Relaxed point defects in FePt5 (Cmmm)

Each is one defect in a periodic cell, named by the atoms that it adds and removes. Nearby atoms may have rearranged, and its site needn't be the most stable one. Unless it was free, the lattice is the bulk crystal's, which may come from another functional.

One Fe vacancy (Fe11Pt60, net moment 58.2 μB), relaxed in r2SCAN:
71
Lattice="-5.8315 -5.8479 7.8625 5.8315 -5.8479 7.8625 -23.3262 0 15.7249" pbc="T T T"
Pt -1.941 -1.865 3.922
Pt -1.951 -3.925 5.907
Pt 1.951 -3.925 5.907
Pt -3.886 -1.923 5.897
Fe -1.971 -5.848 7.862
Fe 1.971 -5.848 7.862
Pt -3.915 -3.995 7.862
Pt 0 -3.99 7.862
Pt -9.722 -1.86 7.862
Fe -11.663 0 7.862
Pt -7.75 -5.848 9.806
Pt -3.913 -5.848 9.806
Pt 0 -5.848 9.839
Pt -9.712 -3.925 9.818
Pt -5.832 -3.923 9.814
Pt -11.663 -1.928 9.835
Pt -3.89 -7.713 11.784
Pt 0 -7.713 11.794
Fe -9.701 -5.848 11.765
Fe -5.832 -5.848 11.769
Fe -1.962 -5.848 11.765
Pt -11.663 -3.983 11.794
Pt -7.773 -3.983 11.784
Pt -13.604 -1.865 11.803
Pt -7.772 -5.848 13.748
Pt -3.891 -5.848 13.748
Pt 0 -9.771 13.774
Pt -5.832 -7.776 13.753
Pt -1.946 -7.771 13.76
Pt -11.663 -5.848 13.762
Pt -13.609 -3.924 13.76
Pt -9.717 -3.924 13.76
Pt -15.544 -1.923 13.769
Pt -1.917 -9.843 15.725
Pt -11.663 -7.725 15.725
Pt -7.772 -7.708 15.725
Fe -13.607 -5.848 15.725
Fe -9.72 -5.848 15.725
Pt -15.554 -3.988 15.725
Pt -11.663 -3.971 15.725
Pt -21.409 -1.853 15.725
Pt -7.782 -9.773 17.681
Pt -13.609 -7.771 17.69
Pt -9.717 -7.771 17.69
Pt -19.435 -5.848 17.702
Pt -15.554 -5.848 17.702
Pt -11.663 -5.848 17.688
Pt -21.38 -3.924 17.69
Pt -17.495 -3.92 17.697
Pt -23.326 -1.925 17.676
Pt -9.722 -9.831 19.647
Pt -15.553 -7.713 19.666
Pt -11.663 -7.713 19.656
Fe -21.364 -5.848 19.685
Fe -17.495 -5.848 19.681
Fe -13.625 -5.848 19.685
Pt -23.326 -3.983 19.656
Pt -19.436 -3.983 19.666
Pt -11.663 -9.768 21.615
Pt -17.495 -7.773 21.636
Pt -13.614 -7.771 21.632
Pt -23.326 -5.848 21.611
Pt -19.413 -5.848 21.644
Pt -15.576 -5.848 21.644
Pt -13.604 -9.836 23.587
Pt -23.326 -7.706 23.587
Pt -19.411 -7.701 23.587
Pt -25.277 -7.771 25.543
Pt -21.375 -7.771 25.543
Pt -19.44 -9.772 25.553
Pt -21.385 -9.831 27.528

One Pt vacancy (Fe12Pt59, net moment 62.1 μB), relaxed in r2SCAN:
71
Lattice="-5.8315 -5.8479 7.8625 5.8315 -5.8479 7.8625 -23.3262 0 15.7249" pbc="T T T"
Pt -1.926 -1.867 3.922
Pt -1.956 -3.916 5.91
Pt 1.944 -3.945 5.914
Pt -3.888 -1.903 5.88
Fe -5.784 -5.848 7.921
Fe -1.992 -5.848 7.921
Pt -3.888 -4.036 7.919
Pt -0.018 -3.981 7.872
Pt -9.719 -1.866 7.853
Pt -7.76 -5.848 9.828
Pt -0.016 -5.848 9.828
Pt -5.787 -3.965 9.828
Pt -9.719 -3.924 9.828
Pt -11.659 -1.915 9.828
Pt -3.888 -7.66 11.737
Fe -5.784 -5.848 11.735
Fe -1.992 -5.848 11.735
Pt -0.018 -7.715 11.785
Fe -9.719 -5.848 11.797
Pt -11.681 -3.981 11.785
Pt -7.758 -3.981 11.785
Pt -13.616 -1.873 11.794
Pt -5.82 -7.78 13.746
Pt -1.956 -7.78 13.746
Pt -3.888 -5.848 13.732
Pt -13.619 -3.916 13.746
Pt -9.719 -3.945 13.742
Pt 0.012 -9.763 13.772
Pt -11.686 -5.848 13.758
Pt -7.753 -5.848 13.758
Pt -15.551 -1.903 13.777
Pt -1.926 -9.829 15.734
Pt -11.654 -7.72 15.725
Pt -7.784 -7.72 15.725
Fe -13.607 -5.848 15.718
Fe -9.719 -5.848 15.713
Fe -5.832 -5.848 15.718
Pt -15.551 -3.982 15.716
Pt -11.654 -3.975 15.725
Pt -21.382 -1.812 15.781
Pt -7.82 -9.813 17.691
Pt -13.611 -7.763 17.691
Pt -9.719 -7.807 17.691
Pt -19.454 -5.848 17.691
Pt -15.551 -5.848 17.691
Pt -11.648 -5.848 17.691
Pt -21.382 -3.889 17.691
Pt -17.491 -3.933 17.691
Pt -23.282 -1.883 17.691
Pt -9.719 -9.884 19.6
Pt -15.551 -7.714 19.666
Pt -11.654 -7.72 19.656
Fe -21.382 -5.848 19.668
Fe -17.495 -5.848 19.663
Fe -13.607 -5.848 19.663
Pt -23.318 -3.975 19.656
Pt -19.447 -3.975 19.656
Pt -11.651 -9.763 21.609
Pt -17.483 -7.78 21.635
Pt -13.619 -7.78 21.635
Pt -23.349 -5.848 21.623
Pt -19.416 -5.848 21.623
Pt -15.551 -5.848 21.649
Pt -13.616 -9.823 23.587
Pt -23.344 -7.715 23.597
Pt -19.421 -7.715 23.597
Fe -21.382 -5.848 23.584
Pt -19.442 -9.781 25.553
Pt -21.382 -7.771 25.553
Pt -25.315 -7.731 25.553
Pt -21.382 -9.83 27.528
